Relaxed crystal structures

ScAl3N4 (Amm2), relaxed in r2SCAN:
{"group": "Amm2", "cell": {"a": 3.174, "b": 6.386, "c": 9.01}, "sites": [["Sc", "2a", 0, 0, 0], ["Al", "2a", 0, 0, 0.4983], ["Al", "4e", 0.5, 0.2472, 0.2504], ["N", "2b", 0.5, 0, 0.1387], ["N", "2b", 0.5, 0, 0.6256], ["N", "4d", 0, 0.2365, 0.3685]]}
